Relaxed structures from a DFT study of Au on Mo's site in free-standing monolayer 2H-MoS2

They can include metastable forms and reference structures, such as a clean host or a free molecule. Learned potentials proposed many of the starting structures, and made any amorphous part.

A slab (AuMo35S72, charge -2, net moment 3 μB), relaxed in r2SCAN+rVV10:
108
Lattice="19.0338 0 0 -9.5169 16.4837 0 0 0 19" pbc="T T F"
S -0.042 2.156 7.79
S -7.745 15.387 7.816
S 3.18 1.838 7.929
S 1.601 4.697 7.929
S -4.684 15.529 7.933
S 6.363 1.829 7.96
S 9.532 1.827 7.99
S 12.7 1.821 8.007
S 15.876 1.783 8.033
S 4.767 4.598 7.959
S 7.941 4.58 7.984
S 11.111 4.573 8
S 14.276 4.57 8.002
S -1.615 4.686 7.952
S 6.348 7.334 7.99
S 9.52 7.323 8.001
S 12.692 7.32 8.002
S -3.18 7.355 7.99
S -0.003 7.385 7.973
S 3.179 7.369 7.974
S -4.745 10.06 7.99
S -1.581 10.086 7.987
S 1.586 10.094 7.99
S 4.75 10.081 7.997
S 7.92 10.065 8.008
S 11.102 10.059 8.004
S -6.3 12.754 7.956
S -3.145 12.801 7.977
S 0.009 12.819 7.99
S 3.167 12.817 8.008
S 6.327 12.808 8.03
S 9.48 12.797 8.02
S 4.744 15.543 8.029
S -1.56 15.557 7.976
S 1.589 15.558 7.999
S 7.926 15.549 8.115
Au 0.424 0.305 9.276
Mo 4.759 2.749 9.492
Mo 7.934 2.743 9.532
Mo -1.612 2.887 9.506
Mo 1.594 2.876 9.451
Mo -3.18 5.537 9.547
Mo 3.18 5.537 9.515
Mo 6.344 5.494 9.531
Mo 9.52 5.488 9.549
Mo 0 5.561 9.517
Mo 4.756 8.249 9.546
Mo -1.587 8.267 9.546
Mo 1.587 8.268 9.54
Mo -6.317 10.967 9.548
Mo -3.162 10.984 9.547
Mo 11.15 13.613 9.513
Mo -4.731 13.713 9.519
Mo -1.576 13.731 9.541
Mo -6.27 16.431 9.453
Mo -3.152 16.472 9.516
Mo 0.002 16.478 9.546
Mo 11.108 2.742 9.554
Mo 14.282 2.74 9.562
Mo 12.694 5.49 9.557
Mo -4.755 8.246 9.555
Mo 7.929 8.232 9.555
Mo 11.108 8.231 9.557
Mo -0.001 10.996 9.55
Mo 3.161 10.987 9.559
Mo 6.318 10.969 9.568
Mo 9.511 10.967 9.564
Mo 1.577 13.729 9.559
Mo 4.729 13.714 9.586
Mo 7.898 13.672 9.618
Mo 6.301 16.418 9.621
Mo 3.152 16.471 9.567
S 3.142 1.819 10.994
S -0.015 1.991 11.041
S -7.893 15.496 11.007
S 6.327 1.83 11.066
S 9.51 1.829 11.099
S 12.694 1.83 11.116
S 15.909 1.835 11.093
S 1.595 4.628 11.061
S 4.749 4.567 11.066
S 7.923 4.57 11.091
S 11.104 4.573 11.108
S 14.285 4.579 11.11
S -1.582 4.656 11.097
S -3.169 7.35 11.111
S 3.171 7.338 11.094
S 6.338 7.313 11.099
S 9.517 7.315 11.108
S 12.694 7.32 11.112
S 0.004 7.358 11.096
S -4.743 10.07 11.112
S -1.583 10.084 11.109
S 1.578 10.078 11.111
S 4.741 10.059 11.119
S 7.923 10.055 11.118
S 11.114 10.06 11.11
S -6.306 12.795 11.099
S -3.162 12.819 11.094
S -0.008 12.82 11.111
S 3.144 12.804 11.129
S 6.304 12.77 11.149
S 9.541 12.799 11.111
S -4.747 15.559 11.061
S -1.59 15.566 11.093
S 1.567 15.562 11.116
S 4.697 15.542 11.15
S 7.795 15.475 11.21

A slab (AuMo35S72, charge -2, net moment 1 μB), relaxed in r2SCAN+rVV10:
108
Lattice="19.0338 0 0 -9.5169 16.4837 0 0 0 19" pbc="T T F"
S -0.039 2.052 7.886
S -1.604 4.659 7.941
S 1.594 4.657 7.943
S -6.285 12.765 7.94
S -7.762 15.424 7.886
S -4.688 15.537 7.943
S 3.167 1.829 7.974
S 6.35 1.831 7.958
S 9.521 1.83 7.961
S 12.688 1.828 7.964
S 15.869 1.814 7.985
S 4.76 4.585 7.957
S 7.933 4.58 7.961
S 11.105 4.579 7.963
S 14.273 4.579 7.964
S -3.175 7.348 7.956
S 3.174 7.35 7.954
S 6.345 7.329 7.96
S 9.518 7.327 7.962
S 12.69 7.326 7.962
S -0.001 7.364 7.953
S -4.741 10.061 7.955
S -1.579 10.078 7.954
S 1.583 10.082 7.955
S 4.745 10.07 7.956
S 7.926 10.073 7.962
S 11.103 10.07 7.963
S -3.141 12.802 7.953
S 0.005 12.815 7.955
S 3.153 12.81 7.957
S 6.306 12.793 7.961
S 9.504 12.832 7.98
S 4.714 15.549 7.962
S 7.842 15.518 7.979
S -1.565 15.559 7.955
S 1.577 15.559 7.957
Au 0.49 0.286 9.484
Mo 7.934 2.746 9.514
Mo 11.103 2.746 9.517
Mo 14.27 2.745 9.52
Mo 4.763 2.75 9.509
Mo -1.633 2.873 9.514
Mo 1.587 2.868 9.504
Mo -3.18 5.534 9.517
Mo 3.178 5.53 9.512
Mo 6.345 5.498 9.514
Mo 9.518 5.495 9.516
Mo 12.689 5.497 9.518
Mo -0.003 5.551 9.512
Mo -4.755 8.245 9.517
Mo 4.755 8.248 9.515
Mo 7.929 8.241 9.516
Mo 11.105 8.24 9.517
Mo -1.586 8.261 9.516
Mo 1.586 8.262 9.515
Mo -6.315 10.964 9.516
Mo -3.157 10.98 9.516
Mo 0.001 10.99 9.516
Mo 3.16 10.985 9.517
Mo 6.319 10.97 9.518
Mo 9.512 10.984 9.517
Mo -7.85 13.632 9.508
Mo -4.714 13.707 9.512
Mo -1.57 13.727 9.515
Mo 1.576 13.728 9.518
Mo 4.722 13.715 9.521
Mo 7.867 13.706 9.525
Mo -6.243 16.424 9.504
Mo 6.288 16.438 9.527
Mo -3.14 16.472 9.512
Mo 0.003 16.478 9.516
Mo 3.143 16.472 9.519
S 3.163 1.826 11.036
S 6.346 1.831 11.065
S 9.517 1.831 11.07
S 12.686 1.829 11.074
S 15.872 1.82 11.056
S -0.036 2.034 11.114
S 1.594 4.649 11.076
S 4.758 4.581 11.065
S 7.93 4.579 11.068
S 11.103 4.579 11.071
S 14.274 4.581 11.072
S -1.6 4.658 11.087
S -3.174 7.348 11.077
S 3.174 7.346 11.073
S 6.344 7.327 11.069
S 9.517 7.326 11.07
S 12.69 7.326 11.072
S 0.001 7.361 11.075
S -4.741 10.063 11.077
S -1.579 10.078 11.078
S 1.582 10.079 11.077
S 4.744 10.067 11.077
S 7.926 10.072 11.072
S 11.104 10.071 11.07
S -6.287 12.772 11.085
S -3.144 12.805 11.075
S 0.002 12.815 11.077
S 3.15 12.808 11.08
S 6.303 12.786 11.081
S 9.513 12.832 11.053
S -7.781 15.438 11.111
S -4.697 15.541 11.076
S 4.707 15.547 11.082
S 7.825 15.505 11.086
S -1.569 15.56 11.074
S 1.573 15.559 11.078

A slab (AuMo35S72, charge -2, net moment 1 μB), relaxed in r2SCAN+rVV10:
108
Lattice="19.0338 0 0 -9.5169 16.4837 0 0 0 19" pbc="T T F"
S 7.92 4.558 7.744
S 11.113 4.558 7.744
S -3.164 7.332 7.738
S 3.163 7.333 7.738
S 6.331 7.3 7.72
S 9.516 7.299 7.709
S 12.701 7.3 7.72
S 7.915 10.048 7.689
S 11.117 10.048 7.689
S -4.74 10.066 7.701
S -1.58 10.083 7.719
S 1.578 10.083 7.719
S 4.739 10.066 7.701
S -6.311 12.795 7.694
S -3.158 12.825 7.721
S -0.001 12.832 7.724
S 3.156 12.825 7.721
S 6.31 12.795 7.695
S 9.516 12.795 7.676
S -1.587 15.577 7.748
S 1.586 15.577 7.749
S 6.305 1.833 7.782
S 9.516 1.83 7.757
S 12.728 1.833 7.782
S 14.3 4.55 7.776
S -1.579 4.598 7.848
S 1.578 4.598 7.848
S 4.733 4.55 7.776
S -0.001 7.346 7.752
S -7.86 15.525 7.758
S 7.859 15.526 7.76
S -4.74 15.569 7.752
S 4.739 15.569 7.753
S 3.071 1.827 7.882
S 15.962 1.826 7.882
S 0 1.969 7.945
Mo 9.516 10.959 9.232
Mo 7.919 13.646 9.237
Mo 11.113 13.646 9.236
Mo 7.924 2.741 9.313
Mo 11.108 2.741 9.313
Mo -3.192 5.547 9.333
Mo 3.191 5.547 9.333
Mo 6.339 5.486 9.3
Mo 9.516 5.484 9.284
Mo 12.694 5.486 9.3
Mo 7.927 8.226 9.255
Mo 11.106 8.226 9.255
Mo -4.758 8.253 9.273
Mo -1.587 8.276 9.295
Mo 1.585 8.276 9.295
Mo 4.757 8.253 9.273
Mo -6.323 10.968 9.252
Mo -3.167 10.991 9.27
Mo -0.001 11.004 9.278
Mo 3.165 10.991 9.271
Mo 6.321 10.968 9.252
Mo -4.74 13.719 9.279
Mo -1.58 13.734 9.289
Mo 1.579 13.734 9.29
Mo 4.738 13.719 9.28
Mo -6.314 16.405 9.333
Mo 6.313 16.405 9.334
Mo -3.16 16.473 9.321
Mo -0.001 16.48 9.307
Mo 3.159 16.472 9.322
Mo 4.735 2.742 9.363
Mo 14.298 2.741 9.363
Mo -0.001 5.585 9.369
Mo -1.559 2.86 9.5
Mo 1.558 2.861 9.5
Au -0.001 0.429 10.104
S 6.35 7.336 10.828
S 9.516 7.329 10.817
S 12.683 7.336 10.827
S -4.758 10.079 10.824
S -1.589 10.105 10.839
S 1.587 10.104 10.839
S 4.757 10.079 10.825
S 7.93 10.06 10.797
S 11.102 10.06 10.796
S -6.339 12.779 10.816
S -3.166 12.807 10.837
S -0.001 12.82 10.845
S 3.164 12.807 10.838
S 6.338 12.778 10.817
S 9.516 12.769 10.786
S 3.173 1.788 10.936
S 6.35 1.822 10.883
S 9.516 1.828 10.864
S 12.682 1.822 10.883
S 15.859 1.788 10.936
S 4.77 4.597 10.887
S 7.934 4.583 10.851
S 11.099 4.583 10.851
S 14.263 4.597 10.887
S -1.633 4.76 10.943
S 1.632 4.761 10.943
S -3.19 7.391 10.858
S -0.001 7.425 10.884
S 3.189 7.391 10.858
S -7.853 15.438 10.898
S 7.851 15.437 10.899
S -4.717 15.519 10.876
S 4.716 15.519 10.877
S -1.574 15.552 10.863
S 1.573 15.552 10.864
S -0.001 2.437 11.324

A slab (AuMo35S72, charge -2, net moment 1 μB), relaxed in HSE06:
108
Lattice="18.902 0 0 -9.451 16.3696 0 0 0 19" pbc="T T F"
S -0.005 1.955 7.94
S -1.576 4.61 7.928
S 1.597 4.635 7.928
S 3.153 7.305 7.946
S -4.715 9.994 7.95
S -1.576 10.003 7.947
S 1.561 10.006 7.946
S 4.701 9.994 7.946
S -6.251 12.699 7.929
S -0.006 12.719 7.946
S 3.112 12.709 7.945
S 6.231 12.682 7.943
S -7.772 15.388 7.944
S -4.643 15.435 7.93
S -1.55 15.447 7.947
S 1.555 15.443 7.947
S 4.646 15.421 7.943
S 3.196 1.845 7.974
S 6.33 1.82 7.956
S 9.464 1.818 7.954
S 12.601 1.809 7.954
S 15.761 1.785 7.979
S 11.035 4.548 7.955
S 14.182 4.542 7.957
S 4.741 4.571 7.956
S 7.888 4.553 7.955
S -3.153 7.289 7.95
S -0.002 7.305 7.95
S 6.306 7.285 7.954
S 9.457 7.28 7.955
S 12.604 7.275 7.953
S 7.867 10.004 7.954
S 11.027 10.007 7.958
S -3.128 12.716 7.951
S 9.427 12.746 7.975
S 7.725 15.374 7.962
Au 0.527 0.31 9.497
Mo 4.761 2.748 9.5
Mo 7.897 2.732 9.5
Mo 11.034 2.727 9.5
Mo 14.173 2.717 9.501
Mo -1.618 2.849 9.5
Mo 1.653 2.889 9.499
Mo -3.147 5.481 9.5
Mo 0.006 5.501 9.5
Mo 3.157 5.508 9.5
Mo 6.315 5.471 9.5
Mo 9.461 5.461 9.5
Mo 12.608 5.458 9.5
Mo -4.723 8.186 9.5
Mo -1.579 8.199 9.5
Mo 1.574 8.203 9.5
Mo 4.721 8.192 9.5
Mo 7.879 8.189 9.5
Mo 11.033 8.187 9.5
Mo -6.277 10.903 9.5
Mo -3.14 10.903 9.5
Mo -0.008 10.908 9.5
Mo 3.126 10.902 9.501
Mo 6.261 10.884 9.501
Mo 9.44 10.911 9.501
Mo -7.802 13.539 9.5
Mo -4.687 13.624 9.5
Mo -1.561 13.631 9.5
Mo 1.553 13.625 9.501
Mo 4.665 13.605 9.501
Mo 7.772 13.587 9.501
Mo -3.104 16.349 9.5
Mo 3.107 16.349 9.501
Mo 6.205 16.293 9.501
Mo -6.13 16.356 9.499
Mo 0.004 16.361 9.5
S 3.195 1.844 11.025
S 6.329 1.82 11.044
S 9.464 1.818 11.047
S 12.601 1.809 11.047
S 15.761 1.786 11.023
S 11.035 4.548 11.046
S 14.183 4.542 11.043
S 4.741 4.571 11.044
S 7.888 4.553 11.045
S 6.306 7.285 11.047
S 9.457 7.28 11.046
S 12.604 7.275 11.048
S 7.867 10.004 11.047
S 11.027 10.007 11.043
S -3.128 12.716 11.05
S 9.428 12.746 11.026
S 7.724 15.373 11.042
S -0.005 1.952 11.057
S -1.576 4.61 11.072
S 1.597 4.634 11.071
S -3.153 7.289 11.051
S -0.002 7.304 11.05
S 3.153 7.305 11.054
S -4.715 9.994 11.051
S -1.576 10.003 11.054
S 1.561 10.005 11.054
S 4.701 9.994 11.055
S -6.251 12.7 11.071
S -0.006 12.719 11.054
S 3.112 12.709 11.057
S 6.231 12.681 11.059
S -7.775 15.39 11.053
S -4.643 15.436 11.07
S -1.55 15.447 11.054
S 1.554 15.443 11.054
S 4.646 15.421 11.059

A slab (AuMo35S72, charge -2, net moment 3 μB), relaxed in HSE06:
108
Lattice="18.902 0 0 -9.451 16.3696 0 0 0 19" pbc="T T F"
S -0.039 2.165 7.797
S -7.697 15.275 7.833
S 3.158 1.824 7.942
S 1.591 4.675 7.939
S -4.655 15.42 7.945
S 6.318 1.814 7.972
S 9.466 1.813 8.002
S 12.614 1.807 8.017
S 15.77 1.764 8.044
S 7.885 4.545 7.996
S 11.035 4.539 8.012
S 14.179 4.538 8.013
S 4.734 4.566 7.971
S -1.604 4.666 7.961
S -3.158 7.308 8.003
S -0.003 7.339 7.985
S 3.157 7.321 7.986
S 6.303 7.279 8.003
S 9.454 7.267 8.013
S 12.605 7.266 8.015
S -4.712 9.989 8.003
S -1.571 10.018 8
S 1.574 10.026 8.002
S 4.715 10.008 8.008
S 7.862 9.987 8.02
S 11.028 9.981 8.016
S -6.257 12.66 7.967
S -3.125 12.712 7.99
S 0.007 12.731 8.003
S 3.143 12.726 8.019
S 6.281 12.71 8.038
S 9.413 12.692 8.027
S -1.551 15.448 7.989
S 1.576 15.449 8.01
S 4.707 15.431 8.035
S 7.857 15.423 8.112
Au 0.392 0.306 9.269
Mo 4.726 2.729 9.496
Mo 7.879 2.721 9.536
Mo -1.593 2.878 9.505
Mo 1.586 2.866 9.453
Mo 0 5.53 9.521
Mo 3.159 5.502 9.519
Mo 6.3 5.452 9.536
Mo 1.576 8.213 9.545
Mo 11.065 13.509 9.513
Mo -4.701 13.618 9.523
Mo -1.566 13.636 9.545
Mo -6.231 16.314 9.456
Mo -3.133 16.357 9.52
Mo 0.001 16.363 9.55
Mo 11.032 2.72 9.557
Mo 14.186 2.719 9.562
Mo 9.454 5.446 9.554
Mo 12.607 5.448 9.56
Mo -3.159 5.502 9.55
Mo -4.722 8.189 9.56
Mo -1.576 8.213 9.551
Mo 4.722 8.191 9.55
Mo 7.873 8.169 9.559
Mo 11.031 8.167 9.561
Mo -6.272 10.887 9.552
Mo -3.141 10.908 9.552
Mo -0.002 10.921 9.555
Mo 3.139 10.91 9.563
Mo 6.273 10.887 9.571
Mo 9.445 10.88 9.566
Mo 1.566 13.634 9.563
Mo 4.696 13.617 9.586
Mo 7.847 13.559 9.613
Mo 6.256 16.294 9.617
Mo 3.131 16.356 9.568
S 3.117 1.805 10.986
S -0.011 1.994 11.037
S -7.85 15.39 10.994
S 6.282 1.815 11.062
S 9.445 1.815 11.094
S 12.609 1.815 11.109
S 15.806 1.814 11.08
S 4.715 4.534 11.062
S 7.868 4.535 11.087
S 11.028 4.538 11.103
S 14.188 4.544 11.104
S -1.571 4.63 11.092
S 1.584 4.603 11.057
S -3.148 7.3 11.107
S 0.004 7.311 11.094
S 3.149 7.289 11.091
S 6.294 7.259 11.095
S 9.451 7.26 11.105
S 12.606 7.265 11.108
S -4.711 10 11.109
S -1.573 10.016 11.107
S 1.567 10.01 11.108
S 4.707 9.988 11.115
S 7.866 9.979 11.112
S 11.038 9.985 11.105
S -6.268 12.704 11.093
S -3.144 12.732 11.091
S -0.009 12.732 11.107
S 3.123 12.715 11.123
S 6.262 12.678 11.142
S 9.473 12.698 11.103
S 4.666 15.43 11.142
S -4.719 15.451 11.056
S -1.581 15.458 11.089
S 1.557 15.454 11.11
S 7.734 15.355 11.203

A slab (AuMo35S72, charge -2, net moment 1 μB), relaxed in HSE06:
108
Lattice="18.902 0 0 -9.451 16.3696 0 0 0 19" pbc="T T F"
S -0.035 2.05 7.894
S -7.695 15.314 7.894
S 3.147 1.817 7.986
S 6.308 1.817 7.97
S 9.454 1.817 7.974
S 12.598 1.814 7.977
S 15.755 1.797 7.998
S 7.877 4.547 7.973
S 11.026 4.546 7.976
S 14.173 4.547 7.977
S -1.595 4.633 7.951
S 1.584 4.63 7.953
S 4.727 4.554 7.969
S -3.154 7.298 7.969
S -0.002 7.314 7.965
S 3.152 7.3 7.966
S 6.301 7.278 7.973
S 9.451 7.275 7.976
S 12.6 7.274 7.975
S -4.708 9.989 7.969
S -1.568 10.008 7.967
S 1.57 10.011 7.968
S 4.71 9.998 7.97
S 7.869 10.001 7.976
S 11.025 9.999 7.977
S -6.237 12.672 7.951
S -3.118 12.711 7.966
S 0.004 12.724 7.968
S 3.129 12.719 7.971
S 6.255 12.697 7.973
S 9.434 12.742 7.996
S -4.65 15.426 7.953
S -1.553 15.449 7.967
S 1.563 15.449 7.97
S 4.672 15.437 7.974
S 7.776 15.403 7.997
Au 0.473 0.276 9.48
Mo 4.732 2.732 9.512
Mo 7.878 2.726 9.518
Mo 11.024 2.727 9.522
Mo 14.168 2.726 9.524
Mo -1.621 2.86 9.515
Mo 1.577 2.853 9.505
Mo -3.16 5.497 9.521
Mo -0.003 5.515 9.516
Mo 3.156 5.494 9.515
Mo 6.301 5.459 9.518
Mo 9.451 5.456 9.521
Mo 12.6 5.458 9.522
Mo -4.722 8.187 9.522
Mo -1.576 8.204 9.521
Mo 1.574 8.205 9.519
Mo 4.721 8.189 9.52
Mo 7.874 8.182 9.522
Mo 11.027 8.181 9.522
Mo -6.27 10.884 9.521
Mo -3.134 10.903 9.521
Mo 0 10.913 9.521
Mo 3.136 10.907 9.523
Mo 6.272 10.889 9.524
Mo 9.445 10.905 9.523
Mo -7.788 13.534 9.513
Mo -4.678 13.61 9.516
Mo -1.559 13.631 9.52
Mo 1.563 13.631 9.523
Mo 4.684 13.617 9.527
Mo 7.799 13.603 9.532
Mo -6.193 16.309 9.505
Mo 6.231 16.318 9.533
Mo -3.116 16.356 9.516
Mo 0.001 16.363 9.521
Mo 3.117 16.356 9.524
S 3.141 1.813 11.027
S 15.761 1.806 11.05
S 9.445 12.743 11.05
S 6.302 1.817 11.06
S 9.45 1.817 11.067
S 12.596 1.815 11.07
S -0.03 2.025 11.106
S 4.725 4.549 11.06
S 7.874 4.546 11.065
S 11.025 4.546 11.068
S 14.175 4.549 11.067
S -1.59 4.629 11.084
S 1.583 4.619 11.071
S -3.153 7.297 11.074
S 0 7.31 11.072
S 3.151 7.295 11.07
S 6.299 7.275 11.066
S 9.45 7.274 11.067
S 12.601 7.274 11.069
S -4.708 9.991 11.074
S -1.569 10.007 11.075
S 1.569 10.008 11.074
S 4.709 9.994 11.075
S 7.87 9.999 11.069
S 11.027 10 11.067
S -6.239 12.679 11.083
S -3.121 12.714 11.072
S 0.001 12.724 11.075
S 3.125 12.717 11.078
S 6.251 12.69 11.082
S -7.718 15.332 11.103
S -4.661 15.431 11.071
S 1.559 15.45 11.075
S 4.664 15.436 11.082
S 7.755 15.39 11.083
S -1.559 15.45 11.07

A slab (AuMo35S72, charge -2, net moment 1 μB), relaxed in HSE06:
108
Lattice="18.902 0 0 -9.451 16.3696 0 0 0 19" pbc="T T F"
S -0.045 2.102 7.828
S -7.652 15.279 7.827
S 3.159 1.823 7.948
S 1.584 4.649 7.94
S -4.633 15.416 7.94
S 6.318 1.816 7.967
S 9.46 1.815 7.991
S 12.599 1.81 8.006
S 15.743 1.78 8.028
S 7.882 4.55 7.986
S 11.028 4.545 8
S 14.17 4.544 8.003
S -1.605 4.642 7.956
S 4.732 4.563 7.966
S -3.158 7.299 7.991
S -0.004 7.321 7.978
S 3.153 7.308 7.978
S 6.303 7.284 7.991
S 9.451 7.276 8
S 12.599 7.273 8.001
S -4.708 9.984 7.991
S -1.568 10.008 7.988
S 1.573 10.015 7.99
S 4.712 10.004 7.996
S 7.867 10.004 8.006
S 11.021 9.998 8.003
S -6.233 12.657 7.955
S -3.113 12.705 7.978
S 0.009 12.723 7.99
S 3.136 12.723 8.005
S 6.262 12.71 8.019
S 9.414 12.741 8.026
S -1.545 15.445 7.978
S 1.57 15.448 7.997
S 4.688 15.437 8.02
S 7.826 15.431 8.098
Au 0.459 0.266 9.328
Mo 4.73 2.731 9.495
Mo 7.877 2.726 9.527
Mo 11.023 2.726 9.546
Mo 1.577 2.847 9.462
Mo -1.624 2.862 9.508
Mo -3.16 5.497 9.541
Mo -0.003 5.513 9.517
Mo 3.155 5.492 9.514
Mo 6.3 5.458 9.527
Mo 9.45 5.455 9.542
Mo 12.599 5.457 9.548
Mo -4.723 8.186 9.547
Mo -1.576 8.203 9.54
Mo 1.574 8.204 9.535
Mo 4.72 8.188 9.539
Mo 7.873 8.182 9.546
Mo 11.026 8.181 9.548
Mo -6.27 10.883 9.541
Mo -3.135 10.902 9.54
Mo 0 10.913 9.543
Mo -7.786 13.531 9.506
Mo -4.679 13.61 9.517
Mo -1.559 13.63 9.535
Mo -6.197 16.311 9.462
Mo -3.117 16.355 9.514
Mo 0 16.363 9.539
Mo 14.167 2.725 9.553
Mo 3.135 10.906 9.55
Mo 6.271 10.889 9.557
Mo 9.444 10.905 9.552
Mo 1.562 13.631 9.55
Mo 4.684 13.617 9.571
Mo 7.799 13.601 9.597
Mo 6.229 16.32 9.598
Mo 3.116 16.355 9.557
S 3.128 1.805 10.992
S -0.024 1.963 11.036
S -7.767 15.368 11.033
S 6.289 1.816 11.057
S 9.442 1.817 11.084
S 12.593 1.817 11.099
S 15.771 1.824 11.08
S 4.718 4.538 11.057
S 7.868 4.542 11.078
S 11.022 4.546 11.091
S -1.58 4.619 11.089
S 1.581 4.592 11.056
S 14.177 4.552 11.093
S -3.15 7.295 11.096
S 0.002 7.3 11.084
S 3.148 7.283 11.081
S 6.295 7.267 11.084
S 9.448 7.271 11.091
S 12.601 7.274 11.095
S -4.708 9.993 11.096
S -1.57 10.006 11.095
S 1.566 10.002 11.096
S 4.705 9.986 11.101
S 7.871 9.995 11.098
S 11.031 10 11.092
S -6.242 12.692 11.089
S -3.128 12.721 11.084
S -0.005 12.724 11.096
S 3.117 12.712 11.111
S 6.242 12.678 11.129
S 9.466 12.743 11.079
S -4.684 15.442 11.056
S 4.65 15.435 11.129
S -1.57 15.453 11.081
S 1.551 15.45 11.101
S 7.724 15.371 11.173

A slab (AuMo35S72, charge +1, net moment 2 μB), relaxed in HSE06:
108
Lattice="18.902 0 0 -9.451 16.3696 0 0 0 19" pbc="T T F"
S -0.039 2.043 7.803
S -7.701 15.314 7.803
S 3.177 1.834 7.872
S 6.328 1.825 7.909
S 9.463 1.821 7.939
S 11.026 4.547 7.948
S -1.607 4.628 7.892
S 1.592 4.643 7.876
S 4.745 4.567 7.909
S 7.888 4.554 7.934
S -3.162 7.294 7.935
S -0.002 7.313 7.922
S 3.162 7.304 7.926
S 6.309 7.285 7.939
S 9.451 7.274 7.948
S 12.595 7.272 7.946
S -4.715 9.984 7.935
S -1.568 10.007 7.933
S 1.58 10.016 7.939
S -6.246 12.663 7.892
S -3.119 12.711 7.922
S 0.014 12.73 7.939
S -4.634 15.426 7.876
S -1.544 15.456 7.926
S 12.595 1.817 7.958
S 15.718 1.779 7.983
S 14.161 4.547 7.95
S 4.725 10.01 7.951
S 7.871 9.999 7.958
S 11.018 9.99 7.95
S 3.152 12.732 7.963
S 6.287 12.732 7.995
S 9.399 12.722 7.983
S 4.719 15.448 7.995
S 1.58 15.457 7.951
S 7.855 15.448 8.058
Au 0.424 0.245 9.256
Mo 4.739 2.736 9.438
Mo -1.64 2.844 9.45
Mo 1.576 2.836 9.397
Mo -7.808 13.527 9.449
Mo -6.207 16.316 9.397
Mo 6.322 0 9.459
Mo 9.453 0.003 9.49
Mo 12.58 -0.001 9.515
Mo 7.88 2.73 9.477
Mo 11.021 2.731 9.5
Mo 14.159 2.736 9.511
Mo -3.162 5.484 9.485
Mo 0.001 5.491 9.457
Mo 3.161 5.475 9.459
Mo 6.305 5.459 9.477
Mo 9.451 5.456 9.494
Mo 12.596 5.46 9.498
Mo -1.578 8.195 9.483
Mo 1.578 8.196 9.48
Mo 4.729 8.185 9.49
Mo 7.876 8.178 9.5
Mo 11.026 8.178 9.498
Mo 14.175 8.184 9.492
Mo -6.283 10.889 9.485
Mo -3.142 10.905 9.483
Mo 0.001 10.914 9.489
Mo 3.145 10.909 9.503
Mo 6.289 10.895 9.515
Mo 9.449 10.894 9.511
Mo -4.695 13.625 9.457
Mo -1.564 13.638 9.48
Mo 1.569 13.638 9.503
Mo 4.702 13.627 9.539
Mo 7.825 13.605 9.589
Mo 6.244 16.344 9.589
S 3.135 1.81 10.939
S -0.031 1.873 10.908
S -7.844 15.406 10.908
S 6.292 1.824 11.007
S 9.441 1.822 11.039
S 4.725 4.537 11.007
S 7.871 4.544 11.032
S -1.574 4.604 11.034
S 1.581 4.576 11.001
S 11.02 4.55 11.047
S 14.172 4.564 11.047
S -3.151 7.29 11.04
S 0.003 7.288 11.024
S 3.152 7.274 11.027
S 6.299 7.265 11.039
S 9.451 7.268 11.047
S 12.601 7.275 11.048
S -4.713 9.995 11.04
S -1.573 10.005 11.037
S 1.568 9.998 11.043
S 11.039 9.99 11.047
S -6.25 12.704 11.034
S -3.138 12.728 11.024
S -0.008 12.728 11.043
S -4.698 15.45 11
S -1.575 15.461 11.027
S 12.585 1.827 11.059
S 15.749 1.845 11.057
S 4.713 9.985 11.054
S 7.875 9.985 11.059
S 3.12 12.714 11.067
S 6.252 12.678 11.096
S 9.472 12.717 11.056
S 4.654 15.445 11.095
S 1.553 15.458 11.054
S 7.699 15.358 11.197
